Relaxed structures: amorphous SiO2/HfO2 with an oxide layer of 50% Ca and 50% Ge

Each slab has the added oxide between SiO2 below and HfO2 above. Learned potentials melted, quenched and relaxed it. DFT then relaxed only its middle, for up to 12 steps.

A slab (Ca4Ge4Hf24O108Si24), relaxed in r2SCAN:
164
Lattice="10.5 0 0 0 10.5 0 0 0 29" pbc="T T F"
O 5.676 0.878 5.167
O 5.989 3.707 5.3
O 4.788 8.552 5.383
O 7.83 5.786 5.575
O 5.156 6.067 5.93
Si 5.959 2.256 6.05
O -0.001 6.681 6.022
Si 5.198 10.013 5.986
Si 6.423 5.077 6.076
O 2.629 6.923 6.062
Si 4.192 7.309 6.289
O 2.158 2.069 6.444
O 1.403 4.589 6.439
Si 8.938 6.659 6.43
O 8.448 8.192 6.423
O 8.978 0.225 6.658
O 7.445 2.252 6.673
O 3.774 10.405 6.656
Si 1.363 6.176 6.762
O 10.113 2.678 6.965
O 6.44 9.789 7.008
O 4.737 2.256 7.15
Si 1.163 3.161 7.126
Si 3.377 1.341 7.24
Si 8.029 9.513 7.216
Si 8.837 1.728 7.27
O 6.666 4.734 7.67
O 8.926 6.031 7.94
O 4.245 7.67 7.887
O 1.363 6.406 8.39
O 6.693 7.176 8.511
Si 7.486 5.762 8.624
O 2.813 1.052 8.737
O 1.645 3.34 8.681
O 8.263 9.516 8.826
O 8.643 1.626 8.878
Si 5.213 7.354 9.127
Ca 6.092 3.136 9.524
O 4.789 5.779 9.625
Si 2.483 2.366 9.687
Si 8.86 0.218 9.79
O 10.372 4.424 9.805
Si 0.896 5.749 9.819
O 3.781 3.359 9.98
O 7.764 5.153 10.061
O 10.428 0.282 10.189
O 4.94 8.361 10.311
Si 3.803 4.928 10.64
O 2.28 5.483 10.63
O 10.211 6.572 10.671
Si 9.281 5.188 10.762
O 1.79 1.901 11.028
O 8.078 0.047 11.147
O 6.882 2.344 11.178
O 5.506 0.115 11.397
Si 0.54 0.968 11.562
Si 6.851 0.891 11.818
Si 4.927 9.138 11.831
O 4.547 4.736 12.018
O 8.966 4.523 12.143
O 9.985 2.015 12.215
O 3.404 9.545 12.262
O 1 10.336 12.575
O 5.731 8.312 12.88
Si 9.606 3.34 13.07
O 7.116 0.918 13.41
Si 2.291 9.759 13.428
Si 4.617 4.23 13.615
O 0.393 4.087 13.653
O 5.787 3.107 13.754
O 3.134 3.513 13.814
O 2.01 8.293 14.038
O 8.461 3.099 14.167
Si 7.053 2.272 14.302
O 4.939 5.455 14.544
O 2.488 0.437 14.553
Ge 1.72 3.887 14.797
Ca 5.906 7.587 14.997
O 2.005 5.549 15.293
Ge 2.156 7.364 15.541
O 4.807 10.397 15.657
O 7.054 1.798 15.843
Ge 3.427 0.978 15.952
O 0.987 2.979 16.064
Ca 9.614 5.659 16.072
O 4.092 2.581 16.226
O 7.729 6.742 16.182
O 3.769 7.537 16.162
O 7.336 9.327 16.196
O 0.645 7.584 16.326
Ge 6.375 0.209 16.387
Ca 4.043 5.036 16.545
O 2.705 0.954 17.585
O 5.403 6.173 17.84
Hf 7.773 7.768 17.843
O 9.335 3.877 17.948
O 6.026 0.97 17.965
O 9.357 1.352 18.02
O 2.394 6.343 18.077
O 9.558 6.499 18.054
O 9.452 9.001 18.147
Hf 0.561 2.606 18.156
O 2.488 3.618 18.224
O 5.902 3.582 18.16
O 5.867 8.736 18.231
O 2.402 8.901 18.201
Hf 4.184 2.452 18.434
Hf 4.09 7.648 18.436
Hf 7.695 2.491 18.46
Hf 0.674 7.729 18.455
O 0.832 1.077 19.492
O 7.545 6.313 19.465
Hf 5.857 5.169 19.563
Hf 9.361 5.206 19.61
Hf 2.444 10.333 19.59
Hf 9.418 10.404 19.577
Hf 2.374 5.105 19.672
Hf 5.976 10.179 19.678
O 4.171 0.996 19.779
O 7.637 1.088 19.868
O 0.554 3.755 19.934
O 7.713 3.792 20.048
O 0.653 6.302 19.956
O 4.118 6.298 19.989
O 4.176 3.751 20.076
O 4.165 9.005 20.1
O 0.655 9.093 20.094
O 7.7 9.087 20.078
O 2.409 4.93 21.743
O 5.907 4.933 21.743
O 9.4 4.934 21.744
O 2.408 10.18 21.744
O 5.908 10.184 21.745
O 9.401 10.185 21.745
O 2.413 2.404 21.935
O 5.913 2.407 21.941
O 9.412 2.409 21.941
O 2.414 7.655 21.936
O 5.914 7.657 21.941
O 9.412 7.659 21.941
Hf 0.663 3.521 22.227
Hf 4.163 3.522 22.228
Hf 7.661 3.524 22.23
Hf 0.663 8.771 22.228
Hf 4.164 8.771 22.229
Hf 7.662 8.774 22.232
Hf 2.413 0.935 23.328
Hf 5.913 0.936 23.33
Hf 9.412 0.938 23.33
Hf 2.413 6.184 23.326
Hf 5.913 6.184 23.329
Hf 9.412 6.187 23.329
O 0.659 4.892 23.695
O 4.162 4.891 23.699
O 7.658 4.894 23.702
O 0.659 10.142 23.697
O 4.163 10.142 23.7
O 7.658 10.145 23.705
O 0.665 2.083 23.754
O 4.161 2.083 23.755
O 7.664 2.086 23.756
O 0.665 7.332 23.753
O 4.162 7.333 23.755
O 7.664 7.336 23.757

A slab (Ca4Ge4Hf24O108Si24), relaxed in r2SCAN:
164
Lattice="10.5 0 0 0 10.5 0 0 0 29" pbc="T T F"
O 1.223 1.496 5.436
O 0.797 4.043 5.429
O 8.543 4.627 5.405
O 10.306 6.548 5.427
O 3.434 2.932 5.721
O 5.775 4.204 5.666
O 0.224 9.252 5.765
Si 10.056 5 5.91
Si 1.808 2.898 6.045
Si 1.114 0.074 6.218
Si 7.151 4.893 6.229
O 6.842 6.506 6.261
O 2.092 7.518 6.257
Si 0.482 7.724 6.309
O 2.669 10.062 6.271
Si 4.738 3.371 6.623
O 4.549 8.046 6.567
Si 3.081 8.616 6.905
Si 5.918 7.465 7.198
O 5.706 2.26 7.393
O 10.038 4.964 7.541
O 0.391 0.531 7.586
O 1.788 3.089 7.683
O 7.397 4.171 7.676
O 6.677 8.809 7.68
O 8.363 1.619 7.771
O 4.088 4.281 7.819
O 0.072 7.45 7.885
Si 7.131 2.637 8.16
Si 9.507 0.617 8.393
O 1.87 5.605 8.545
O 5.611 6.534 8.49
O 2.691 8.867 8.47
O 8.942 9.605 8.498
Si 2.647 4.184 8.555
Si 0.286 5.98 8.565
Si 7.537 9.067 9.026
O 9.699 1.314 9.848
O 7.236 2.565 9.773
Si 6.486 6.386 9.899
O 7.486 7.706 9.925
O 7.59 5.212 9.962
O 10.15 5.85 10.024
Si 2.317 9.111 10.011
O 6.953 10.222 10.009
O 2.648 3.669 10.064
O 1.792 0.169 10.255
Si 8.582 2.193 10.647
O 1.212 8.159 10.616
Si 8.957 5.103 10.798
O 3.76 9.053 10.871
O 9.286 3.57 11.111
O 5.632 6.067 11.275
Si 6.989 0.126 11.605
Si 2.371 3.44 11.63
Si 1.338 0.563 11.763
Ca 9.903 8.25 11.85
O 5.615 0.994 11.868
O 8.098 1.308 11.884
O 1.344 2.204 11.933
O 3.769 2.876 12.164
O 8.858 5.973 12.153
O 1.945 4.87 12.311
Si 3.481 9.034 12.466
O 7.367 9.369 12.492
O 0.046 10.402 12.451
O 6.17 3.649 12.56
Si 5.177 2.33 12.661
Si 5.725 5.228 12.704
O 2.513 10.345 12.749
O 3.059 7.505 12.758
Si 2.078 6.287 13.156
O 4.277 5.245 13.422
O 0.614 6.93 13.369
O 4.634 9.369 13.607
O 6.754 6.018 13.729
Ge 8.53 5.928 13.88
O 4.924 1.826 14.202
Ca 6.926 8.541 14.448
O 8.944 7.521 14.504
Ge 4.326 0.261 14.722
Ca 0.451 10.402 14.67
O 2.349 6.006 14.797
O 9.489 5.023 14.979
Ge 3.721 4.816 15.08
O 2.77 0.172 15.449
Hf 0.294 6.842 15.495
O 8.631 10.114 15.552
O 1.342 8.547 15.719
O 5.838 10.333 15.683
O 2.638 3.657 15.789
O 5.259 4.5 15.784
Ge 7.414 0.82 15.927
O 7.723 2.463 15.958
Ca 9.037 4.057 17.061
O 0.548 5.577 17.193
O 9.902 7.678 17.151
Hf 2.255 9.499 17.243
O 3.937 8.3 17.334
O 7.16 8.224 17.443
O 3.701 5.672 17.495
O 0.277 10.419 17.52
O 3.93 0.273 17.642
Hf 2.054 4.263 17.622
O 7.169 5.333 17.634
O 7.298 0.273 17.666
O 0.806 2.766 17.79
Hf 5.393 4.415 17.786
Hf 8.95 9.303 17.785
Hf 5.529 9.404 17.952
O 5.858 2.596 18.533
O 3.536 3.337 18.596
O 1.839 8.086 18.773
O 9.006 2.65 18.889
Hf 0.206 1.363 19.004
Hf 0.13 6.755 18.973
Hf 7.286 6.767 19.041
Hf 3.628 6.967 19.008
Hf 3.949 1.524 19.132
Hf 7.43 1.616 19.19
O 5.46 7.999 19.355
O 8.97 8.062 19.375
O 9.027 0.16 19.526
O 2.076 0.582 19.494
O 1.931 5.547 19.494
O 5.446 5.509 19.544
O 9.063 5.54 19.51
O 5.586 0.239 19.599
O 0.26 1.441 21.197
O 3.767 1.437 21.192
O 7.272 1.438 21.192
O 0.27 6.693 21.206
O 3.776 6.692 21.198
O 7.271 6.69 21.201
O 0.268 4.167 21.395
O 3.771 4.164 21.383
O 7.27 4.163 21.392
O 0.266 9.412 21.398
O 3.767 9.412 21.391
O 7.27 9.41 21.394
Hf 2.017 0.029 21.681
Hf 5.519 0.026 21.675
Hf 9.016 0.03 21.682
Hf 2.021 5.283 21.682
Hf 5.521 5.281 21.68
Hf 9.018 5.282 21.688
Hf 0.267 2.694 22.782
Hf 3.769 2.694 22.774
Hf 7.267 2.69 22.779
Hf 0.268 7.946 22.791
Hf 3.769 7.943 22.785
Hf 7.268 7.942 22.788
O 2.016 1.402 23.149
O 5.519 1.398 23.144
O 9.014 1.399 23.155
O 2.022 3.843 23.204
O 5.515 3.84 23.205
O 9.016 3.841 23.212
O 5.519 6.648 23.157
O 9.017 6.65 23.163
O 2.027 6.651 23.156
O 2.018 9.094 23.212
O 5.518 9.092 23.208
O 9.016 9.093 23.216

A slab (Ca4Ge4Hf24O108Si24), relaxed in r2SCAN:
164
Lattice="10.5 0 0 0 10.5 0 0 0 29" pbc="T T F"
O 5.078 5.465 5.31
O 4.267 8.167 5.257
O 4.216 2.88 5.385
O 3.462 0.288 5.5
O 9.48 2.924 5.697
O 6.843 3.628 5.749
O 1.594 2.156 5.779
Si 5.203 6.975 5.936
O 1.657 8.867 5.896
Si 5.261 3.991 6.01
O 6.788 7.422 6.038
Si 3.259 9.254 6.007
O 10.28 0.239 6.132
Si 3.172 1.799 6.056
O 8.656 5.58 6.22
Si 0.085 1.847 6.328
Si 8.335 3.964 6.324
O 9.494 8.159 6.268
Si 0.212 9.227 6.619
Si 8.275 7.118 6.7
O 4.516 6.729 7.376
O 4.916 3.97 7.623
O 3.715 9.208 7.578
O 3.427 1.845 7.667
O 0.013 2.103 7.93
O 8.313 3.641 7.904
O 0.502 9.185 8.238
O 8.092 7.309 8.32
Si 3.869 7.798 8.375
Si 4.4 2.756 8.596
Si 9.313 2.744 8.798
O 2.362 7.375 8.803
O 5.733 1.923 8.991
Si 1.107 8.22 9.371
O 8.356 1.601 9.489
O 4.734 7.829 9.723
O 9.995 3.78 9.85
O 10.412 7.192 9.75
Si 8.784 7.351 9.814
O 3.484 3.133 9.854
Si 6.873 1.858 10.155
O 1.668 9.207 10.544
O 8.106 6.177 10.708
O 8.562 8.7 10.729
O 7.055 3.281 10.938
O 1.163 2.337 11.134
Si 2.776 2.381 11.103
O 3.28 0.824 11.196
Si 4.415 7.297 11.215
O 6.411 0.778 11.274
Si 0.146 3.612 11.322
O 3.363 6.065 11.324
Si 2.674 9.856 11.621
O 5.798 6.814 11.841
O 1.075 4.853 11.855
O 3.817 8.675 11.949
Si 7.309 6.32 12.132
O 9.417 3.329 12.323
O 3.187 3.435 12.303
Si 7.783 3.427 12.399
Si 2.626 5.019 12.367
Si 8.724 8.817 12.366
O 10.271 8.763 12.831
Si 6.724 0.686 12.908
O 7.429 4.922 12.913
O 7.946 10.093 12.936
O 8.022 7.483 13.021
O 2.004 10.157 13.055
O 7.296 2.176 13.29
O 5.433 0.288 13.814
O 2.868 5.645 13.837
Si 0.796 9.408 13.95
O 5.137 3.951 14.247
Ca 4.045 8.755 14.342
Ca 3.739 2.319 14.451
O 10.467 0.114 14.634
O 5.382 6.923 14.61
Ge 4.526 5.42 14.775
O 1.667 8.381 14.82
O 1.674 2.933 15.029
O 7.529 0.455 15.482
Ge 9.232 0.195 15.902
Ge 5.917 0.302 16.14
Ca 1.722 6.49 16.085
Ca 7.07 7.588 16.084
Ge 0.483 3.224 16.172
O 5.245 9.16 16.186
O 4.781 1.607 16.275
O 10.398 4.905 16.325
O 9.715 1.874 16.418
O 3.832 5.45 16.379
O 9.238 8.994 16.378
O 0.827 3.128 17.931
O 5.995 0.193 17.984
O 8.453 6.981 18.03
O 0.519 7.133 17.993
O 5.799 7.073 17.974
O 0.559 0.048 18.15
O 5.847 3.667 18.081
O 3.209 7.266 18.093
O 3.424 0.071 18.221
O 8.587 0.17 18.197
O 3.363 3.554 18.218
O 8.726 3.592 18.325
Hf 4.565 5.306 18.344
Hf 9.769 5.391 18.333
Hf 4.621 1.927 18.399
Hf 4.572 8.834 18.39
Hf 9.861 8.845 18.414
Hf 9.865 1.77 18.617
O 0.806 5.239 19.642
Hf 1.928 7.094 19.644
Hf 7.153 7.067 19.65
Hf 1.981 0.055 19.661
Hf 7.208 0.125 19.682
Hf 1.992 3.513 19.671
Hf 7.184 3.638 19.656
O 6.042 8.873 19.796
O 6.054 1.855 19.866
O 6.037 5.38 19.883
O 0.822 8.797 19.906
O 0.81 1.813 20.04
O 8.58 8.807 20.048
O 3.342 1.829 20.107
O 3.321 5.385 20.05
O 8.575 5.425 20.104
O 3.35 8.813 20.119
O 8.542 1.813 20.178
O 2.179 0.092 21.783
O 7.429 0.089 21.784
O 2.179 3.59 21.785
O 7.427 3.591 21.785
O 2.179 7.091 21.782
O 7.43 7.087 21.782
O 4.707 0.091 21.984
O 9.959 0.087 21.983
O 4.707 3.593 21.983
O 9.957 3.585 21.984
O 4.708 7.091 21.981
O 9.958 7.088 21.981
Hf 3.597 1.842 22.268
Hf 8.846 1.836 22.269
Hf 3.596 5.342 22.268
Hf 8.847 5.337 22.268
Hf 3.597 8.84 22.268
Hf 8.848 8.839 22.268
Hf 0.935 0.086 23.371
Hf 6.182 0.089 23.37
Hf 0.933 3.585 23.371
Hf 6.182 3.591 23.372
Hf 0.932 7.087 23.369
Hf 6.184 7.089 23.37
O 2.231 1.838 23.741
O 7.477 1.838 23.74
O 2.231 5.34 23.742
O 7.481 5.342 23.742
O 2.231 8.838 23.741
O 7.479 8.842 23.74
O 5.037 1.843 23.796
O 10.289 1.836 23.796
O 5.04 5.343 23.795
O 10.29 5.337 23.793
O 5.039 8.839 23.795
O 10.289 8.837 23.795

A slab (Ca4Ge4Hf24O108Si24), relaxed in r2SCAN:
164
Lattice="10.5 0 0 0 10.5 0 0 0 29" pbc="T T F"
O 6.141 0.869 5.288
O 4.824 8.987 5.409
O 6.362 3.542 5.515
O 5.346 5.989 5.466
O 8.602 1.873 5.575
O 3.577 0.885 5.909
Si 7.016 2.098 5.915
Si 4.957 0.007 6.016
O 0.947 1.643 6.049
O 10.083 3.88 6.038
O 1.465 5.712 6.143
O 9.335 6.486 6.099
Si 5.143 7.518 6.076
Si 9.977 2.309 6.384
Si 5.979 4.816 6.445
Si 10.425 5.354 6.594
O 6.708 7.78 6.556
Si 2.174 0.802 6.729
O 1.809 9.721 6.701
O 3.753 7.246 6.939
Si 7.979 6.825 6.974
O 7.331 5.355 7.164
Si 2.366 6.455 7.293
O 6.782 2.084 7.528
O 5.356 10.391 7.614
O 5.014 4.557 7.725
O 1.222 7.476 7.838
O 9.706 1.882 7.93
Si 1.21 9.049 8.048
O 10.347 5.186 8.21
O 2.41 1.189 8.325
O 8.545 7.534 8.294
O 10.334 9.829 8.324
Si 6.513 0.741 8.385
O 2.702 5.34 8.42
O 7.905 10.429 8.403
Si 9.359 0.531 8.765
Si 4.13 4.897 9.041
O 4.836 6.353 9.168
O 2.016 9.437 9.425
Si 2.344 0.509 9.802
Si 0.071 5.293 9.828
O 5.151 8.93 9.825
O 6.033 0.915 9.897
Si 8.276 7.317 9.924
O 9.38 1.151 10.246
O 0.088 3.75 10.304
Si 5.196 7.403 10.271
O 4.247 4.018 10.374
O 9.202 6.027 10.393
O 6.782 7.011 10.505
O 1.307 6.13 10.619
O 3.665 0.479 10.672
O 1.335 1.431 10.675
Si 5.137 10.307 10.708
O 8.722 8.622 10.8
Si 10.442 2.223 10.87
O 3.905 7.146 11.278
Si 2.337 6.889 11.655
O 6.492 3.048 11.755
Si 4.997 3.643 11.843
O 1.81 8.344 12.147
O 5.6 10.008 12.178
O 9.817 2.5 12.338
Si 8.567 8.924 12.401
O 5.373 5.143 12.592
Ca 8.089 4.025 12.723
O 4.131 2.794 12.845
O 8.401 10.449 12.832
O 2.552 6.008 13.046
O 7.38 8.009 13.071
O 9.918 8.307 13.113
O 0.712 0.102 13.269
Si 0.875 9.018 13.259
Ca 5.729 1.285 13.415
Ge 4.238 5.977 13.584
Hf 9.613 1.17 13.888
O 4.781 7.637 13.857
Si 6.225 8.313 14.144
O 7.703 2.046 14.487
O 1.416 8.664 14.825
O 5.97 9.778 14.835
O 10.243 2.858 14.888
O 7.777 4.659 15.261
O 4.067 5.546 15.285
O 6.788 7.558 15.563
O 9.614 10.497 15.641
Ge 7.273 3.055 15.84
O 5.526 3.056 15.879
O 9.707 7.723 16.03
Ge 0.165 9.167 16.028
Ca 2.643 7.146 16.107
O 2.15 3.784 16.206
Hf 8.336 6.374 16.189
Ge 0.452 3.42 16.306
Hf 4.012 4.061 16.633
Hf 5.805 9.264 16.772
O 10.194 4.965 16.852
O 4.383 8.018 17.326
O 4.802 0.289 17.437
O 7.787 2.551 17.47
O 0.876 9.702 17.533
O 0.316 2.205 17.581
Ca 9.139 0.414 17.898
O 1.164 7.156 17.919
O 8.009 6.451 18.055
O 7.293 9.304 18.06
O 4.077 5.462 18.191
O 4.032 2.797 18.392
Hf 0.206 5.549 18.758
Hf 4.184 0.849 19.166
O 1.676 4.294 19.274
Hf 4.122 7.637 19.285
Hf 1.012 8.594 19.303
O 9.453 4.063 19.433
Hf 7.982 7.953 19.404
O 9.601 9.233 19.398
O 3.103 9.418 19.369
Hf 0.655 2.575 19.5
Hf 7.72 3.044 19.475
Hf 4.194 4.209 19.734
O 6.122 4.216 19.734
O 5.961 1.413 19.95
O 9.346 1.593 19.925
O 5.989 7.261 19.924
O 2.35 1.517 19.959
O 9.711 6.818 19.976
O 2.455 6.857 20.027
O 0.727 2.863 21.593
O 4.221 2.866 21.591
O 7.729 2.863 21.59
O 0.726 8.113 21.588
O 4.221 8.115 21.587
O 7.729 8.113 21.585
O 0.73 0.336 21.782
O 4.229 0.34 21.781
O 7.73 0.338 21.783
O 0.732 5.585 21.783
O 4.229 5.589 21.782
O 7.731 5.587 21.777
Hf 2.479 1.457 22.075
Hf 5.98 1.455 22.074
Hf 9.481 1.454 22.075
Hf 2.479 6.706 22.074
Hf 5.981 6.705 22.069
Hf 9.482 6.704 22.07
Hf 0.73 4.12 23.177
Hf 4.229 4.122 23.174
Hf 7.731 4.121 23.17
Hf 0.729 9.368 23.172
Hf 4.229 9.371 23.172
Hf 7.73 9.367 23.17
O 2.478 2.83 23.547
O 5.979 2.83 23.542
O 9.48 2.827 23.545
O 2.477 8.079 23.543
O 5.979 8.079 23.537
O 9.479 8.076 23.54
O 2.481 0.021 23.601
O 5.979 0.019 23.6
O 9.48 0.018 23.602
O 2.482 5.272 23.604
O 5.982 5.271 23.597
O 9.479 5.27 23.599

A slab (Ca4Ge4Hf24O108Si24), relaxed in r2SCAN:
164
Lattice="10.5 0 0 0 10.5 0 0 0 29" pbc="T T F"
O 1.266 4.502 5.286
O 0.423 7.21 5.395
O 9.204 5.132 5.463
O 2.024 1.841 5.612
O 6.231 4.824 5.651
O 7.524 7.031 5.72
O 1.295 9.807 5.68
O 9.134 9.117 5.835
O 6.347 9.361 5.801
Si 0.225 5.643 5.851
O 3.734 3.728 5.995
Si 2.143 3.384 6.115
Si 7.704 5.474 6.058
Si 0.193 8.676 6.12
O 3.873 10.435 6.204
Si 2.305 0.413 6.345
Si 7.675 8.526 6.282
Si 4.957 4.532 6.68
Si 5.14 9.681 6.877
O 4.251 5.845 7.318
O 0.579 5.734 7.445
O 7.866 5.01 7.606
O 4.654 8.32 7.616
O 1.551 3.405 7.657
O 0.396 8.59 7.711
O 2.048 0.667 7.929
O 5.615 3.677 7.897
O 7.579 8.41 7.907
O 5.914 10.472 8.078
O 7.849 2.363 8.346
Si 7.139 3.821 8.426
Si 4.088 7.032 8.406
Si 1.022 4.642 8.569
O 2.556 7.418 8.756
Si 7.001 9.549 8.901
Si 1.189 8.236 9.059
O 8.242 10.479 9.321
O 2.271 5.021 9.529
Si 2.103 0.551 9.58
O 10.253 4.647 9.588
Si 7.888 1.499 9.733
O 4.957 6.657 9.712
O 0.132 7.332 9.918
O 1.686 9.514 9.9
O 7.131 4.258 9.974
O 3.646 0.87 10.109
O 6.359 8.909 10.213
O 6.348 1.506 10.314
O 1.027 1.406 10.437
Si 10.207 5.936 10.633
O 8.998 1.935 10.782
Si 4.955 1.155 11.044
Si 2.277 5.049 11.159
O 8.723 5.962 11.26
Si 4.903 6.525 11.313
Si 7.508 4.878 11.396
O 2.596 3.539 11.535
Si 10.391 1.724 11.617
O 0.894 5.674 11.711
O 3.474 5.967 11.721
Si 6.162 9.068 11.804
O 6.186 5.712 11.9
O 5.27 10.404 12.059
O 4.694 2.282 12.173
O 5.067 7.891 12.18
O 0.249 3.052 12.448
O 7.842 3.772 12.472
O 7.461 8.861 12.68
Si 3.315 2.886 12.801
O 10.19 0.702 12.891
O 2.542 1.743 13.624
O 3.807 4.042 13.826
O 7.09 1.529 14.131
Ge 7.683 3.151 14.104
Ca 6.525 7.188 14.051
Ca 8.495 10.28 14.131
Hf 0.503 2.374 14.348
Ca 4.984 0.954 14.46
O 6.472 4.305 14.682
O 9.222 3.121 14.878
O 6.099 9.295 14.926
O 1.54 3.779 15.397
Ge 3.256 3.863 15.486
O 0.414 0.936 15.841
O 0.359 7.89 15.826
Ca 1.931 9.445 15.845
O 3.989 2.417 16.142
O 6.977 6.452 16.11
O 4.187 7.771 16.073
Si 5.18 9.05 16.223
Ge 6.08 4.935 16.283
O 4.241 5.126 16.282
O 4.2 10.344 16.393
O 6.53 3.808 17.516
Hf 0.251 7.17 17.555
O 6.098 8.775 17.553
O 2.111 8.136 17.739
O 8.978 8.383 17.697
O 2.064 0.182 17.84
Hf 0.31 1.417 17.829
O 2 5.603 17.824
Hf 3.66 6.795 17.83
O 8.756 0.68 17.943
Hf 3.729 1.492 17.945
O 9.144 5.841 17.915
Hf 7.462 7.047 18.114
O 5.814 0.959 18.18
O 5.584 6.106 18.181
O 1.933 2.617 18.273
O 9.846 3.058 18.268
Ge 7.391 1.566 18.68
O 4.162 3.127 19.118
Hf 2.216 4.305 19.346
O 4.004 8.299 19.301
Hf 5.683 4.408 19.36
Hf 9.118 4.44 19.369
O 0.316 8.301 19.44
Hf 2.125 9.369 19.376
Hf 9.105 9.482 19.384
Hf 5.618 9.568 19.404
O 0.296 0.353 19.738
O 7.413 3.011 19.654
O 7.326 8.348 19.697
O 3.842 0.29 19.808
O 3.806 5.536 19.828
O 7.415 5.616 19.846
O 0.425 5.198 19.919
O 7.402 0.309 19.975
O 2.131 4.363 21.523
O 5.635 4.355 21.526
O 9.131 4.359 21.523
O 2.127 9.61 21.522
O 5.633 9.606 21.528
O 9.123 9.609 21.526
O 2.132 1.634 21.724
O 5.632 1.63 21.731
O 9.13 1.634 21.727
O 2.13 6.886 21.708
O 5.629 6.88 21.716
O 9.127 6.883 21.712
Hf 0.379 0.519 22.012
Hf 3.88 0.519 22.018
Hf 7.381 0.517 22.019
Hf 0.378 5.769 22.001
Hf 3.877 5.767 22.006
Hf 7.379 5.764 22.006
Hf 2.132 3.105 23.108
Hf 5.633 3.102 23.113
Hf 9.133 3.105 23.11
Hf 2.128 8.35 23.102
Hf 5.63 8.347 23.106
Hf 9.128 8.348 23.105
O 0.383 1.954 23.539
O 3.881 1.953 23.545
O 7.383 1.951 23.547
O 0.381 4.394 23.474
O 3.879 4.393 23.478
O 7.384 4.392 23.481
O 0.38 7.198 23.528
O 3.876 7.198 23.532
O 7.378 7.196 23.533
O 0.375 9.639 23.477
O 3.874 9.638 23.48
O 7.377 9.636 23.486

A slab (Ca4Ge4Hf24O108Si24), relaxed in r2SCAN:
164
Lattice="10.5 0 0 0 10.5 0 0 0 29" pbc="T T F"
O 4.432 2.27 5.243
O 1.666 3.479 5.36
O 6.175 0.134 5.529
O 9.395 3.806 5.587
O 7.003 2.709 5.661
O 8.606 9.774 5.912
Si 5.783 1.675 5.97
Si 3.135 2.977 5.976
O 7.207 5.324 6.203
O 6.801 7.912 6.185
O 0.163 8.031 6.235
Si 0.353 3.848 6.311
Si 7.929 3.869 6.314
Si 7.053 9.508 6.355
O 0.58 0.2 6.469
O 3.737 4.37 6.541
O 2.503 6.864 6.688
Si 10.016 9.482 6.652
O 0.433 5.36 6.928
O 2.725 1.775 6.982
Si 6.63 6.561 7.09
Si 0.928 6.899 7.141
Si 3.577 5.791 7.287
O 5.041 6.431 7.379
Si 1.262 1.297 7.471
O 0.365 2.667 7.458
O 5.627 1.62 7.605
O 8.175 3.65 7.9
O 6.676 9.743 7.928
O 9.646 9.429 8.22
O 7.392 6.573 8.535
Si 6.426 0.661 8.662
O 2.892 5.455 8.719
O 0.65 7.372 8.696
O 1.536 0.612 8.9
O 7.923 1.244 8.925
Si 8.072 2.825 9.268
Si 10.267 8.503 9.41
O 6.65 3.238 9.927
O 9.357 5.54 10.042
Si 8.151 6.619 9.965
O 5.782 0.276 10.129
O 9.324 3.077 10.248
Si 3.111 5.038 10.232
O 8.959 7.997 10.18
O 4.691 4.761 10.344
Si 0.993 0.344 10.418
O 2.442 3.522 10.381
O 0.835 9.234 10.418
Si 5.506 3.551 11.003
O 10.145 0.877 11.089
Si 9.655 4.396 11.148
O 2.671 6.226 11.214
O 7.118 6.336 11.187
O 2.287 0.894 11.293
O 4.492 2.328 11.411
Si 2.869 2.438 11.51
Si 6.421 0.22 11.673
O 7.779 9.752 11.804
O 0.574 4.463 11.873
Ca 3.525 9.294 11.928
O 7.294 1.603 11.99
Ge 8.811 0.65 12.212
O 8.596 4.516 12.344
O 6.062 4.106 12.39
Si 7.182 5.268 12.431
Si 2.858 6.81 12.8
O 5.337 10.3 12.771
O 4.388 7.328 12.923
O 2.379 2.954 12.953
O 2.017 8.163 13.027
Si 1.401 4.256 13.284
O 2.369 5.5 13.642
O 9.477 1.057 13.731
O 6.951 5.979 13.825
Ca 6.176 8.061 14.222
O 0.403 3.955 14.445
O 8.042 8.952 14.831
Ca 5.317 1.782 15.015
O 8.339 4.178 15.312
Ge 9.036 0.92 15.447
Ge 6.832 5.073 15.432
O 5.637 3.866 15.614
Ge 9.929 3.87 15.899
O 3.462 0.973 16.033
O 7.416 1.28 15.968
Si 9.029 8.659 16.041
Ca 1.803 9.75 15.956
O 10.004 10.036 15.957
O 10.199 2.099 16.133
O 10.193 7.536 16.115
O 6.773 6.642 16.179
O 0.112 4.814 17.119
O 8.256 8.63 17.504
O 2.053 8.253 17.708
O 1.598 0.339 17.928
Hf 3.319 1.542 17.95
O 1.736 2.849 17.941
Hf 0.278 6.73 17.877
O 5.178 8.408 17.892
O 5.36 0.868 18
O 8.832 3.062 17.988
O 2.117 5.769 18.014
O 8.898 0.537 18.126
O 5.238 5.808 18.093
Hf 7.232 1.67 18.164
O 8.743 6.114 18.195
Hf 6.937 7.06 18.216
Hf 0.032 1.82 18.404
Hf 3.627 7.085 18.45
O 3.8 3.224 19.141
O 6.84 3.238 19.342
O 10.467 8.39 19.257
Hf 1.85 4.316 19.4
Hf 8.865 4.511 19.432
Hf 5.29 9.741 19.43
Hf 1.732 9.502 19.466
Hf 8.777 9.53 19.455
Hf 5.294 4.458 19.558
O 7.019 8.483 19.715
O 3.47 0.446 19.776
O 0.068 3.214 19.828
O 0.165 5.695 19.847
O 7.071 0.489 19.895
O 3.529 8.453 19.882
O 0.095 0.402 19.983
O 3.541 5.691 20.029
O 7.048 5.727 19.963
O 1.806 4.549 21.593
O 5.305 4.552 21.591
O 8.815 4.551 21.592
O 1.808 9.799 21.592
O 5.309 9.803 21.592
O 8.815 9.799 21.592
O 1.807 1.827 21.788
O 5.304 1.83 21.785
O 8.805 1.828 21.79
O 1.803 7.077 21.791
O 5.303 7.079 21.788
O 8.801 7.077 21.79
Hf 0.056 0.714 22.075
Hf 3.555 0.716 22.075
Hf 7.053 0.718 22.076
Hf 0.053 5.964 22.078
Hf 3.553 5.967 22.077
Hf 7.052 5.966 22.078
Hf 1.807 3.301 23.177
Hf 5.304 3.302 23.175
Hf 8.808 3.301 23.177
Hf 1.804 8.552 23.177
Hf 5.304 8.552 23.177
Hf 8.805 8.551 23.177
O 3.554 4.597 23.55
O 7.056 4.595 23.547
O 0.056 9.845 23.55
O 3.554 9.847 23.548
O 7.056 9.846 23.547
O 0.056 2.155 23.599
O 3.556 2.155 23.602
O 7.052 2.156 23.601
O 0.057 4.596 23.552
O 0.052 7.404 23.602
O 3.555 7.406 23.602
O 7.05 7.405 23.605
